Relaxed structures from a DFT study of one Mo atom on free-standing monolayer 1H-WSe2 with O in place of one Se of the upper face

They can include metastable forms and reference structures, such as a clean host or a free molecule. Learned potentials proposed many of the starting structures, and made any amorphous part.

A slab (MoOSe53W27, net moment 4 μB), relaxed in r2SCAN+rVV10:
82
Lattice="14.8463 8.5715 0 -14.8463 8.5715 0 0 0 17" pbc="T T F"
Se 14.84 8.571 5.914
Se -1.667 2.852 6.114
Se 1.658 2.85 6.116
Se -11.551 8.587 6.116
Se 11.54 8.582 6.119
Se -1.646 14.278 6.119
Se 1.634 14.278 6.114
Se 4.947 14.285 6.149
Se 4.952 2.862 6.159
Se -6.604 5.718 6.173
Se -3.307 5.71 6.168
Se -0.004 5.717 6.15
Se 3.297 5.711 6.168
Se 6.596 5.717 6.176
Se 9.891 5.713 6.155
Se -8.254 8.576 6.168
Se -4.954 8.571 6.18
Se -1.657 8.569 6.174
Se 1.647 8.569 6.173
Se 4.943 8.571 6.18
Se 8.243 8.575 6.167
Se -6.6 11.429 6.176
Se -3.301 11.427 6.168
Se -0.005 11.419 6.157
Se 3.289 11.428 6.168
Se 6.59 11.428 6.173
Se 9.884 11.433 6.156
W -1.559 0.9 7.708
W 1.547 0.896 7.709
W -0.003 15.347 7.708
W -3.296 3.785 7.815
W -0.005 3.783 7.786
W 3.288 3.788 7.816
W 6.593 3.809 7.838
W -8.265 6.67 7.83
W -4.952 6.662 7.841
W -1.651 6.654 7.83
W 1.642 6.654 7.831
W 4.941 6.662 7.842
W 8.256 6.672 7.833
W 11.565 6.68 7.794
W -9.924 9.529 7.816
W -6.608 9.524 7.842
W -3.301 9.527 7.841
W -0.004 9.523 7.835
W 3.291 9.528 7.841
W 6.598 9.525 7.841
W 9.912 9.529 7.811
W -4.943 12.389 7.833
W -1.64 12.395 7.812
W 1.628 12.4 7.815
W 4.934 12.39 7.83
W 8.243 12.382 7.835
W 3.272 15.251 7.785
O 14.842 8.571 8.78
Se -1.607 2.763 9.446
Se 1.601 2.762 9.441
Se -11.656 8.581 9.441
Se 1.587 14.373 9.444
Se 4.928 2.848 9.492
Se -6.613 5.716 9.501
Se -3.293 5.685 9.494
Se -0.005 5.672 9.481
Se 3.283 5.687 9.495
Se 6.602 5.717 9.502
Se 9.926 5.734 9.486
Se -8.282 8.575 9.495
Se -4.954 8.571 9.507
Se -1.651 8.562 9.5
Se 1.642 8.563 9.501
Se 4.943 8.572 9.506
Se 8.272 8.578 9.496
Se 11.655 8.577 9.459
Se -6.597 11.435 9.502
Se -0.006 11.446 9.491
Se 6.587 11.437 9.5
Se 9.907 11.419 9.49
Se -3.284 11.451 9.496
Se 3.275 11.453 9.493
Se 4.907 14.307 9.48
Se -1.592 14.381 9.458
Mo 14.22 8.262 11.086

A slab (MoOSe53W27, net moment 2 μB), relaxed in r2SCAN+rVV10:
82
Lattice="14.8463 8.5715 0 -14.8463 8.5715 0 0 0 17" pbc="T T F"
Se -0.001 17.132 5.932
Se -1.665 2.845 6.127
Se 1.662 2.845 6.127
Se -11.548 8.579 6.133
Se 11.546 8.579 6.133
Se -1.641 14.273 6.136
Se 1.638 14.272 6.135
Se -6.601 5.711 6.188
Se -3.304 5.704 6.18
Se -0.001 5.712 6.161
Se 3.301 5.704 6.18
Se 6.599 5.711 6.189
Se -8.251 8.57 6.183
Se -4.951 8.565 6.193
Se -1.654 8.563 6.185
Se 1.651 8.563 6.185
Se 4.948 8.565 6.193
Se 8.248 8.57 6.182
Se -9.89 11.426 6.172
Se -6.596 11.423 6.189
Se -3.295 11.422 6.182
Se -0.001 11.413 6.17
Se 3.293 11.421 6.182
Se 6.593 11.423 6.189
Se 9.887 11.426 6.172
Se -4.952 14.28 6.168
Se 4.949 14.28 6.167
W 1.551 0.895 7.724
W 13.294 9.466 7.724
W -0.001 15.338 7.727
W -3.294 3.782 7.829
W -0.001 3.779 7.796
W 3.291 3.781 7.828
W -1.648 6.648 7.842
W 1.645 6.648 7.842
W -8.261 6.665 7.846
W 8.258 6.665 7.846
W -9.92 9.523 7.83
W -0.001 9.515 7.847
W 9.917 9.523 7.83
W -4.939 12.384 7.846
W -1.636 12.39 7.827
W 1.634 12.39 7.827
W 4.937 12.384 7.846
W -3.278 15.246 7.807
W 3.276 15.246 7.807
W -4.948 6.656 7.854
W 4.945 6.656 7.854
W -6.605 9.518 7.856
W -3.298 9.521 7.854
W 3.295 9.521 7.854
W 6.602 9.518 7.856
W -8.25 12.375 7.85
W 8.247 12.375 7.85
O -0.001 0.002 8.796
Se -1.606 2.761 9.454
Se 1.603 2.76 9.455
Se -6.607 5.71 9.515
Se -3.289 5.681 9.507
Se -0.001 5.666 9.492
Se 3.286 5.68 9.507
Se 6.605 5.71 9.515
Se -11.657 8.578 9.461
Se -8.279 8.571 9.51
Se -4.95 8.565 9.52
Se -1.648 8.555 9.513
Se 1.645 8.555 9.513
Se 4.947 8.565 9.52
Se 8.276 8.571 9.51
Se 11.655 8.578 9.461
Se -9.915 11.414 9.506
Se -6.593 11.43 9.515
Se -3.281 11.444 9.51
Se -0.001 11.436 9.505
Se 3.279 11.444 9.509
Se 6.591 11.43 9.515
Se 9.912 11.414 9.505
Se -4.917 14.3 9.498
Se 4.915 14.3 9.498
Se -1.599 14.369 9.478
Se 1.597 14.368 9.478
Mo 0 16.323 11.068

A slab (MoOSe53W27, net moment 2 μB), relaxed in r2SCAN+rVV10:
82
Lattice="14.8463 8.5715 0 -14.8463 8.5715 0 0 0 17" pbc="T T F"
Se -0.001 17.14 5.676
Se -4.951 2.865 5.928
Se -1.654 2.851 5.908
Se 1.651 2.851 5.908
Se 4.949 2.865 5.928
Se -9.895 5.713 5.91
Se -6.601 5.718 5.937
Se -3.302 5.71 5.938
Se -0.001 5.71 5.934
Se 3.3 5.711 5.937
Se 6.599 5.718 5.937
Se 9.893 5.712 5.91
Se -11.557 8.588 5.886
Se -8.258 8.578 5.932
Se -4.953 8.572 5.943
Se -1.655 8.566 5.941
Se 1.653 8.566 5.941
Se 4.951 8.572 5.943
Se 8.255 8.578 5.932
Se 11.554 8.587 5.886
Se -6.6 11.428 5.936
Se -3.297 11.428 5.929
Se -0.001 11.416 5.921
Se 3.295 11.428 5.928
Se 6.597 11.429 5.936
Se -1.638 14.277 5.879
Se 1.636 14.277 5.879
W -13.305 9.455 7.489
W 13.303 9.455 7.489
W -3.28 15.246 7.548
W 3.278 15.246 7.548
W -0.001 15.345 7.479
W -6.6 3.811 7.601
W -3.295 3.794 7.592
W -0.002 3.788 7.582
W 3.293 3.795 7.591
W 6.598 3.811 7.601
W -8.263 6.67 7.593
W -4.952 6.665 7.606
W -1.653 6.658 7.603
W 1.651 6.657 7.602
W 4.95 6.665 7.606
W 8.261 6.67 7.593
W -9.926 9.53 7.584
W -6.608 9.526 7.603
W -3.3 9.53 7.604
W -0.001 9.522 7.601
W 3.298 9.53 7.604
W 6.606 9.526 7.603
W 9.924 9.53 7.584
W -4.942 12.389 7.591
W -1.637 12.397 7.578
W 1.635 12.397 7.578
W 4.94 12.39 7.591
O -0.001 17.127 8.519
Se -1.628 2.754 9.24
Se 1.624 2.755 9.24
Se 9.932 5.733 9.243
Se -11.645 8.572 9.209
Se 11.643 8.572 9.209
Se 4.912 14.304 9.243
Se -1.594 14.362 9.202
Se 1.591 14.362 9.202
Se 4.938 2.849 9.261
Se -6.612 5.718 9.265
Se -3.298 5.695 9.271
Se -0.001 5.702 9.278
Se 3.296 5.695 9.27
Se 6.61 5.718 9.265
Se -8.28 8.576 9.258
Se -4.954 8.575 9.269
Se -1.652 8.571 9.269
Se 1.65 8.571 9.269
Se 4.952 8.575 9.269
Se 8.278 8.576 9.258
Se -6.593 11.436 9.263
Se -0.001 11.446 9.253
Se 6.591 11.436 9.263
Se 9.906 11.421 9.261
Se -3.284 11.453 9.257
Se 3.282 11.453 9.257
Mo -0.002 3.767 11.324

A slab (MoOSe53W27, net moment 4 μB), relaxed in r2SCAN+rVV10:
82
Lattice="14.8463 8.5715 0 -14.8463 8.5715 0 0 0 17" pbc="T T F"
Se -0.001 0.017 5.913
Se -1.661 2.868 6.119
Se 1.659 2.868 6.118
Se -9.896 5.727 6.149
Se 9.894 5.727 6.149
Se -11.547 8.599 6.113
Se 11.545 8.599 6.113
Se -1.638 14.292 6.115
Se 1.636 14.292 6.115
Se -4.958 2.877 6.156
Se 4.956 2.877 6.156
Se -6.601 5.732 6.173
Se -3.304 5.727 6.166
Se -0.001 5.731 6.154
Se 3.302 5.727 6.166
Se 6.599 5.732 6.173
Se -8.252 8.591 6.167
Se -4.95 8.586 6.179
Se -1.652 8.583 6.175
Se 1.65 8.583 6.175
Se 4.948 8.586 6.179
Se 8.25 8.591 6.167
Se -6.596 11.442 6.172
Se -3.296 11.442 6.167
Se -0.001 11.433 6.158
Se 3.294 11.442 6.167
Se 6.594 11.442 6.172
W -1.558 0.911 7.707
W 1.555 0.911 7.707
W -0.001 15.365 7.708
W -6.601 3.824 7.834
W -3.295 3.805 7.811
W -0.001 3.797 7.794
W 3.293 3.805 7.811
W 6.598 3.824 7.834
W -11.571 6.694 7.785
W -8.262 6.685 7.829
W -4.949 6.677 7.84
W -1.649 6.668 7.832
W 1.647 6.668 7.832
W 4.946 6.677 7.84
W 8.26 6.685 7.829
W 11.569 6.694 7.785
W -9.923 9.544 7.814
W -6.605 9.539 7.84
W -3.298 9.543 7.841
W -0.001 9.539 7.837
W 3.295 9.543 7.841
W 6.603 9.539 7.84
W 9.921 9.544 7.814
W -4.941 12.404 7.83
W -1.636 12.412 7.815
W 1.633 12.412 7.815
W 4.938 12.404 7.83
O -0.001 0.014 8.778
Se -11.653 8.592 9.445
Se 11.651 8.592 9.445
Se -1.59 14.386 9.44
Se 1.588 14.386 9.44
Se -1.6 2.771 9.458
Se 1.597 2.771 9.458
Se -4.935 2.864 9.49
Se 4.933 2.864 9.49
Se -9.936 5.75 9.48
Se -6.61 5.731 9.499
Se -3.291 5.7 9.495
Se -0.001 5.69 9.485
Se 3.289 5.7 9.495
Se 6.608 5.731 9.499
Se 9.933 5.75 9.48
Se -8.28 8.591 9.493
Se -4.951 8.586 9.506
Se -1.649 8.577 9.501
Se 1.646 8.577 9.501
Se 4.948 8.586 9.506
Se 8.278 8.591 9.493
Se -6.593 11.45 9.5
Se -3.282 11.467 9.495
Se -0.001 11.461 9.491
Se 3.28 11.467 9.495
Se 6.591 11.45 9.5
Mo -0.003 0.712 11.087

A slab (MoOSe53W27, net moment 2 μB), relaxed in r2SCAN+rVV10:
82
Lattice="14.8463 8.5715 0 -14.8463 8.5715 0 0 0 17" pbc="T T F"
Mo -1.768 1.022 5.711
Se -14.825 8.558 7.649
Se -4.965 2.866 7.931
Se -1.663 2.87 7.876
Se 1.669 2.851 7.893
Se 4.958 2.862 7.941
Se -9.895 5.712 7.932
Se -3.305 5.716 7.946
Se 0.003 5.723 7.929
Se -11.543 8.585 7.896
Se 8.243 8.575 7.945
Se 11.531 8.577 7.876
Se -0.001 11.417 7.941
Se -4.954 14.278 7.929
Se -1.635 14.271 7.893
Se 1.639 14.275 7.896
Se -6.603 5.719 7.955
Se 3.303 5.712 7.95
Se 6.599 5.717 7.957
Se -8.25 8.575 7.951
Se -4.951 8.573 7.963
Se -1.652 8.569 7.957
Se 1.652 8.571 7.957
Se 4.947 8.572 7.963
Se -6.597 11.426 7.957
Se -3.296 11.425 7.95
Se 3.294 11.428 7.951
Se 6.592 11.429 7.955
W -1.552 0.897 9.474
W -13.294 9.466 9.49
W 0.001 15.349 9.491
W -6.603 3.812 9.617
W -3.298 3.789 9.592
W 0.005 3.786 9.563
W 3.294 3.789 9.598
W 6.598 3.809 9.619
W -11.57 6.679 9.564
W -8.262 6.671 9.613
W -4.949 6.662 9.622
W -1.647 6.652 9.61
W 1.648 6.656 9.613
W 4.947 6.662 9.624
W 8.262 6.671 9.61
W -9.92 9.529 9.598
W -6.605 9.524 9.625
W -3.297 9.527 9.624
W 0 9.523 9.62
W 3.295 9.529 9.625
W 6.602 9.526 9.622
W 9.916 9.532 9.591
W -4.941 12.387 9.613
W -1.635 12.395 9.599
W 1.634 12.397 9.599
W 4.938 12.39 9.613
W -3.276 15.245 9.563
O -0.005 0.002 10.506
Se -1.61 2.76 11.205
Se 1.606 2.765 11.217
Se -11.651 8.583 11.218
Se 11.651 8.585 11.204
Se -1.592 14.368 11.218
Se 1.587 14.369 11.218
Se -4.934 2.848 11.269
Se 4.933 2.849 11.274
Se -9.937 5.737 11.263
Se -6.609 5.716 11.283
Se -3.29 5.683 11.273
Se 0.001 5.669 11.26
Se 3.289 5.687 11.278
Se 6.61 5.718 11.282
Se 9.937 5.736 11.26
Se -8.279 8.576 11.278
Se -4.95 8.57 11.289
Se -1.647 8.559 11.283
Se 1.646 8.563 11.285
Se 4.949 8.572 11.289
Se 8.28 8.578 11.273
Se -6.593 11.435 11.285
Se -0.001 11.446 11.274
Se 6.591 11.436 11.283
Se -3.282 11.451 11.278
Se 3.28 11.453 11.279

A slab (MoOSe53W27, net moment 4 μB), relaxed in r2SCAN+rVV10:
82
Lattice="14.8463 8.5715 0 -14.8463 8.5715 0 0 0 17" pbc="T T F"
Mo -0.007 2.086 5.653
Se -0.001 17.138 7.716
Se -1.665 2.848 7.937
Se 1.663 2.848 7.938
Se -11.547 8.579 7.947
Se 11.544 8.579 7.948
Se -4.959 2.862 7.998
Se 4.957 2.861 7.997
Se -6.601 5.715 8.014
Se -3.307 5.711 8.005
Se -0.001 5.722 7.977
Se 3.305 5.711 8.005
Se 6.598 5.715 8.015
Se -8.252 8.573 8.006
Se -4.951 8.57 8.019
Se -1.654 8.569 8.013
Se 1.652 8.569 8.013
Se 4.949 8.57 8.02
Se 8.25 8.572 8.007
Se -6.597 11.424 8.013
Se -3.296 11.426 8.009
Se 0 11.417 8.001
Se 3.295 11.426 8.009
Se 6.596 11.425 8.014
Se -4.953 14.279 7.989
Se -1.633 14.273 7.96
Se 1.632 14.274 7.961
Se 4.95 14.279 7.989
W -1.55 0.893 9.538
W 1.547 0.893 9.539
W -0.002 3.784 9.609
W -3.276 15.246 9.622
W 3.275 15.247 9.621
W -0.001 15.346 9.566
W -3.297 3.791 9.662
W 3.296 3.791 9.661
W -8.262 6.668 9.669
W -4.95 6.661 9.681
W -1.649 6.652 9.666
W 1.647 6.65 9.666
W 4.947 6.662 9.681
W 8.259 6.667 9.67
W -9.924 9.527 9.652
W -6.606 9.522 9.68
W -3.299 9.525 9.681
W -0.001 9.521 9.676
W 3.297 9.525 9.681
W 6.605 9.522 9.681
W 9.922 9.527 9.653
W -8.248 12.378 9.676
W -4.942 12.386 9.671
W -1.636 12.394 9.66
W 1.635 12.393 9.66
W 4.94 12.386 9.671
W 8.246 12.379 9.677
O 14.844 8.57 10.572
Se -1.605 2.762 11.267
Se 1.602 2.763 11.267
Se -6.61 5.715 11.341
Se -3.29 5.688 11.335
Se -0.001 5.666 11.312
Se 3.287 5.687 11.335
Se 6.607 5.714 11.34
Se -11.654 8.582 11.27
Se -8.283 8.574 11.332
Se -4.952 8.57 11.347
Se -1.648 8.558 11.339
Se 1.646 8.558 11.339
Se 4.95 8.57 11.347
Se 8.28 8.573 11.333
Se 11.652 8.581 11.27
Se -9.914 11.417 11.331
Se -6.594 11.432 11.341
Se -3.284 11.448 11.337
Se -0.001 11.441 11.334
Se 3.282 11.447 11.337
Se 6.593 11.432 11.342
Se 9.912 11.417 11.331
Se -4.912 14.305 11.319
Se 4.91 14.306 11.319
Se -1.595 14.363 11.283
Se 1.594 14.363 11.282

A slab (MoOSe53W27), relaxed in r2SCAN+rVV10:
82
Lattice="14.8463 8.5715 0 -14.8463 8.5715 0 0 0 17" pbc="T T F"
Se -0.085 17.079 6.369
Se -1.688 14.219 6.546
Se -11.516 8.591 6.618
Se 11.523 8.591 6.599
Se -3.326 11.389 6.645
Se -0.005 11.394 6.627
Se 3.311 11.425 6.647
Se -4.979 14.264 6.623
Se 1.663 14.254 6.566
Se -4.92 2.879 6.693
Se -1.58 2.876 6.744
Se 4.915 2.882 6.739
Se -9.883 5.72 6.653
Se -6.595 5.725 6.704
Se -3.293 5.693 6.719
Se 3.295 5.708 6.73
Se 6.594 5.705 6.673
Se -1.658 8.543 6.687
Se -8.281 8.594 6.719
Se -4.97 8.55 6.704
Se 1.65 8.553 6.683
Se 4.957 8.59 6.663
Se 8.254 8.585 6.66
Se -6.626 11.408 6.688
Se 6.617 11.448 6.672
Se 1.666 2.847 6.808
Se 0.011 5.67 6.768
W -0.043 15.24 8.142
W -13.378 9.327 8.154
W 13.251 9.41 8.221
W -3.297 15.227 8.243
W 4.978 6.704 8.34
W 8.258 6.67 8.316
W -3.307 9.517 8.345
W -0.003 9.525 8.332
W 3.301 9.54 8.33
W 6.611 9.542 8.33
W 9.919 9.522 8.324
W -4.952 12.376 8.316
W -1.658 12.369 8.275
W 1.633 12.388 8.278
W 4.945 12.395 8.324
W 3.276 15.249 8.276
W -6.588 3.812 8.356
W -3.272 3.786 8.378
W 6.601 3.816 8.368
W -8.269 6.668 8.356
W -4.947 6.655 8.379
W -1.66 6.668 8.381
W 1.655 6.691 8.393
W -9.946 9.546 8.384
W -6.612 9.52 8.372
W 0.065 3.807 8.494
W 3.322 3.85 8.459
O -0.09 16.968 9.239
Se 11.614 8.527 9.937
Se -1.621 14.319 9.891
Se 1.571 14.339 9.894
Se -6.616 5.712 10.029
Se -3.294 5.687 10.05
Se 6.626 5.741 10.008
Se 3.369 5.83 10.044
Se -11.723 8.583 9.975
Se -8.286 8.568 10.032
Se -4.95 8.572 10.031
Se -1.652 8.596 10.019
Se 1.653 8.62 10.02
Se 4.965 8.614 10
Se 8.27 8.574 9.987
Se -6.579 11.44 10.018
Se -3.289 11.447 9.979
Se 6.591 11.441 10.002
Se 9.914 11.403 10.019
Se -0.009 11.456 9.961
Se 3.274 11.463 9.975
Se -4.916 14.297 9.957
Se 4.892 14.303 9.987
Se -1.565 2.674 10.074
Se -0.019 5.78 10.074
Se -9.87 11.431 10.07
Se 1.78 3.379 10.497
Mo 0.711 1.243 10.631

A slab (MoOSe53W27, net moment 2 μB), relaxed in r2SCAN+rVV10:
82
Lattice="14.8463 8.5715 0 -14.8463 8.5715 0 0 0 17" pbc="T T F"
Se -0.264 16.964 6.335
Se -1.907 14.091 6.496
Se -11.33 8.558 6.613
Se 11.428 8.575 6.634
Se 1.68 14.313 6.639
Se -9.704 5.652 6.668
Se 9.757 5.675 6.711
Se -3.388 11.349 6.749
Se -0.005 11.419 6.719
Se -4.86 2.897 6.83
Se -6.503 5.709 6.836
Se 6.53 5.723 6.813
Se -4.948 8.533 6.832
Se -8.195 8.575 6.82
Se -1.652 8.579 6.827
Se 1.666 8.606 6.839
Se 4.942 8.603 6.806
Se 8.222 8.589 6.774
Se -6.67 11.406 6.814
Se 6.67 11.432 6.803
Se 3.332 11.461 6.755
Se -1.504 2.912 6.9
Se 4.871 2.919 6.89
Se -3.233 5.691 6.886
Se 3.256 5.716 6.926
Se 0.035 5.796 6.869
Se 1.599 2.736 7.279
W -13.306 8.134 8.054
W -0.393 15.102 8.122
W -11.236 6.628 8.331
W 11.463 6.625 8.301
W 13.15 9.345 8.285
W -1.715 12.364 8.35
W 1.634 12.442 8.346
W 8.208 6.679 8.434
W 9.912 9.513 8.424
W -4.993 12.374 8.421
W 4.995 12.414 8.433
W -6.536 3.806 8.492
W -3.2 3.771 8.527
W 6.57 3.836 8.506
W -8.194 6.643 8.471
W -4.896 6.658 8.528
W -1.621 6.726 8.542
W 4.946 6.737 8.506
W -6.587 9.508 8.499
W -3.321 9.523 8.476
W 6.61 9.542 8.463
W -9.836 9.575 8.47
W -0.005 9.593 8.461
W 3.318 9.604 8.469
W 1.636 6.764 8.572
W 3.319 3.891 8.681
W 0.059 4.092 8.69
Mo 0.836 1.54 9.322
O -0.256 16.88 9.314
Se 1.562 14.546 9.796
Se 11.575 8.492 10.03
Se -11.648 8.636 10.028
Se -1.758 14.274 10.011
Se 9.877 5.723 10.055
Se 8.271 8.578 10.108
Se -6.592 11.444 10.138
Se 6.622 11.441 10.125
Se 9.962 11.382 10.146
Se -3.321 11.458 10.085
Se -0.008 11.554 10.053
Se 3.266 11.558 10.077
Se -1.467 2.643 10.174
Se -9.83 5.701 10.16
Se -6.555 5.701 10.167
Se -3.246 5.686 10.197
Se 6.605 5.759 10.151
Se 3.35 5.885 10.238
Se -8.244 8.556 10.152
Se -4.935 8.577 10.177
Se -1.65 8.674 10.161
Se 1.66 8.723 10.164
Se 4.959 8.66 10.151
Se -9.845 11.424 10.223
Se -0.014 5.96 10.322
Se 1.734 3.363 10.665

A slab (MoOSe53W27, net moment 2 μB), relaxed in r2SCAN+rVV10:
82
Lattice="14.8463 8.5715 0 -14.8463 8.5715 0 0 0 17" pbc="T T F"
Se 14.665 8.485 6.624
Se 11.313 8.472 6.741
Se -1.868 14.156 6.737
Se -9.685 5.632 6.841
Se 0.019 5.966 6.842
Se -1.56 2.83 6.939
Se -4.904 2.861 6.931
Se 4.968 2.886 6.923
Se 1.679 3.061 6.889
Se 9.756 5.649 6.889
Se 6.539 5.733 6.945
Se 3.294 5.814 6.949
Se -11.377 8.528 6.879
Se 4.931 8.631 6.95
Se 8.178 8.573 6.932
Se -6.627 11.393 6.944
Se -3.35 11.391 6.93
Se 0.011 11.493 6.93
Se 1.661 14.41 6.938
Se -6.495 5.699 6.958
Se -3.233 5.72 6.951
Se -8.182 8.545 6.951
Se -4.923 8.552 6.95
Se -1.645 8.649 6.956
Se 1.674 8.697 6.957
Se 6.652 11.421 6.956
Se 3.321 11.513 6.951
Mo 0.311 1.698 8.441
W -13.233 8.052 8.444
W 12.896 9.228 8.439
W -0.419 15.145 8.437
W 11.421 6.609 8.516
W -6.531 3.793 8.619
W -3.243 3.795 8.589
W 6.585 3.818 8.608
W 3.377 3.887 8.594
W 0.097 4.228 8.576
W -11.152 6.568 8.576
W -8.157 6.615 8.62
W -4.87 6.661 8.629
W -1.609 6.743 8.619
W 4.925 6.739 8.621
W 8.195 6.664 8.592
W 1.635 6.8 8.619
W -6.564 9.494 8.622
W -3.311 9.535 8.623
W 6.588 9.536 8.623
W 9.878 9.491 8.571
W -9.814 9.576 8.595
W 0.005 9.618 8.618
W 3.319 9.623 8.627
W -4.993 12.361 8.592
W -1.705 12.404 8.569
W 5.021 12.406 8.619
W 1.648 12.471 8.587
O 14.571 8.423 9.474
Se -1.488 2.711 10.114
Se 1.587 14.531 10.114
Se 1.662 2.915 10.183
Se 9.823 5.687 10.246
Se -11.513 8.582 10.193
Se -4.868 2.823 10.258
Se 4.958 2.882 10.28
Se -6.501 5.692 10.293
Se -3.219 5.682 10.277
Se 6.565 5.733 10.272
Se 3.288 5.782 10.278
Se 11.46 8.47 10.28
Se -8.213 8.556 10.278
Se -4.922 8.56 10.304
Se -1.64 8.649 10.289
Se 4.937 8.628 10.303
Se 8.234 8.568 10.265
Se 1.665 8.696 10.292
Se -6.614 11.416 10.274
Se -3.325 11.443 10.265
Se 6.654 11.425 10.29
Se -0.004 11.543 10.256
Se 3.294 11.544 10.275
Se -1.794 14.284 10.279
Se -9.73 5.663 10.376
Se 0.025 5.914 10.374

A slab (MoOSe53W27, net moment 2 μB), relaxed in r2SCAN+rVV10:
82
Lattice="14.8463 8.5715 0 -14.8463 8.5715 0 0 0 17" pbc="T T F"
Se 1.817 3.515 6.378
Se -0.222 16.83 6.798
Se -1.472 2.761 6.887
Se -0.012 6.005 6.858
Se -4.904 2.844 6.992
Se -9.871 5.709 7.022
Se -6.587 5.714 7.026
Se -3.267 5.718 6.978
Se 9.849 5.689 7.033
Se 6.598 5.757 7.03
Se 3.376 5.923 6.98
Se 11.472 8.51 6.951
Se -8.282 8.561 7.037
Se -4.957 8.568 7.017
Se 8.244 8.585 7.045
Se -1.66 8.659 7.037
Se 1.675 8.706 7.046
Se -9.848 11.426 6.966
Se -6.607 11.424 7.027
Se -1.766 14.142 6.967
Se 4.967 8.651 7.06
Se -3.337 11.406 7.051
Se 6.617 11.44 7.056
Se 0.007 11.465 7.086
Se 3.299 11.486 7.097
Se -11.718 8.658 7.18
Se 1.67 14.289 7.155
Mo 0.896 1.7 7.667
W 3.318 3.901 8.494
W 0.079 4.124 8.453
W -3.204 3.778 8.607
W 1.637 6.761 8.639
W 13.159 9.32 8.578
W -6.544 3.805 8.683
W 6.584 3.833 8.673
W -8.243 6.65 8.713
W -4.916 6.656 8.666
W -1.633 6.717 8.651
W 4.973 6.739 8.711
W 8.238 6.676 8.707
W -6.607 9.51 8.688
W -3.332 9.52 8.71
W 6.622 9.546 8.728
W 9.937 9.515 8.68
W -9.887 9.573 8.712
W -0.005 9.568 8.732
W 3.327 9.582 8.748
W -4.98 12.368 8.71
W -1.703 12.35 8.738
W 4.987 12.408 8.741
W -0.25 15.084 8.695
W -3.333 15.198 8.684
W -11.376 6.646 8.792
W 1.642 12.397 8.777
W -13.367 8.46 9.222
O -0.345 16.817 9.814
Se 1.584 2.697 9.888
Se -1.467 2.803 10.134
Se -4.835 2.869 10.31
Se 4.876 2.925 10.285
Se -6.542 5.706 10.347
Se -3.243 5.66 10.293
Se 3.267 5.705 10.278
Se 0.021 5.769 10.327
Se 6.59 5.722 10.37
Se 9.865 5.706 10.371
Se -4.963 8.538 10.358
Se 11.579 8.549 10.366
Se -8.231 8.581 10.362
Se -1.667 8.575 10.366
Se 1.661 8.6 10.377
Se 4.972 8.606 10.409
Se 8.289 8.587 10.371
Se -6.641 11.421 10.356
Se -3.357 11.396 10.394
Se -0.023 11.441 10.424
Se 6.67 11.444 10.383
Se 3.323 11.471 10.427
Se -1.77 14.221 10.448
Se 1.61 14.384 10.393
Se -9.799 5.677 10.462
Se -11.355 8.538 10.622

A slab (MoOSe53W27, net moment 2 μB), relaxed in r2SCAN+rVV10:
82
Lattice="14.8463 8.5715 0 -14.8463 8.5715 0 0 0 17" pbc="T T F"
Se -1.647 3.122 6.456
Se -14.748 8.541 6.616
Se 1.706 2.82 6.707
Se 11.324 8.477 6.704
Se -11.474 8.559 6.737
Se -9.858 5.705 6.754
Se -6.571 5.728 6.764
Se -3.314 5.745 6.763
Se 3.283 5.715 6.775
Se 6.58 5.709 6.8
Se 0.015 5.755 6.753
Se 8.173 8.549 6.815
Se -8.197 8.577 6.765
Se -4.911 8.61 6.809
Se -1.653 8.615 6.817
Se 1.613 8.601 6.8
Se 4.897 8.561 6.78
Se -9.873 11.435 6.77
Se -6.575 11.441 6.823
Se 3.279 11.431 6.8
Se 6.581 11.428 6.763
Se 9.85 11.396 6.752
Se 1.683 14.26 6.753
Se 9.884 5.71 6.869
Se -3.254 11.504 6.874
Se -0.039 11.494 6.858
Se -1.645 14.456 7.011
W -1.739 1.068 7.876
W -3.294 3.757 8.345
W 0.018 3.758 8.323
W -6.605 3.818 8.423
W 3.291 3.79 8.42
W -11.501 6.648 8.421
W -8.219 6.67 8.429
W -4.939 6.678 8.449
W -1.647 6.663 8.433
W 1.641 6.671 8.445
W -13.144 9.466 8.382
W -9.853 9.518 8.423
W 6.527 9.53 8.442
W 4.956 12.387 8.438
W 6.588 3.809 8.466
W 8.192 6.644 8.5
W 4.915 6.655 8.455
W -6.582 9.522 8.467
W 3.272 9.521 8.461
W 9.818 9.511 8.483
W -3.284 9.557 8.502
W -0.008 9.553 8.494
W -4.956 12.383 8.522
W 1.66 12.405 8.485
W 0.27 15.337 8.531
W -1.629 12.471 8.553
W 11.37 6.752 8.652
O -14.292 8.387 9.696
Se -1.604 2.596 9.9
Mo 13.403 8.494 9.856
Se 1.617 2.781 10.041
Se -4.942 2.879 10.076
Se -3.279 5.641 10.063
Se -0.01 5.63 10.055
Se -9.855 5.719 10.098
Se -6.584 5.712 10.103
Se 3.265 5.682 10.108
Se 6.533 5.698 10.147
Se -1.644 8.548 10.142
Se -11.494 8.569 10.074
Se -8.234 8.56 10.111
Se -4.935 8.566 10.14
Se 1.634 8.561 10.136
Se 4.903 8.562 10.123
Se 8.113 8.587 10.123
Se -9.919 11.412 10.101
Se -6.627 11.407 10.15
Se 3.32 11.428 10.123
Se 6.596 11.442 10.103
Se 9.774 5.655 10.228
Se -3.28 11.463 10.191
Se 0.02 11.463 10.176
Se 1.783 14.28 10.187
Se -1.584 14.477 10.24
Se 11.034 8.459 10.544
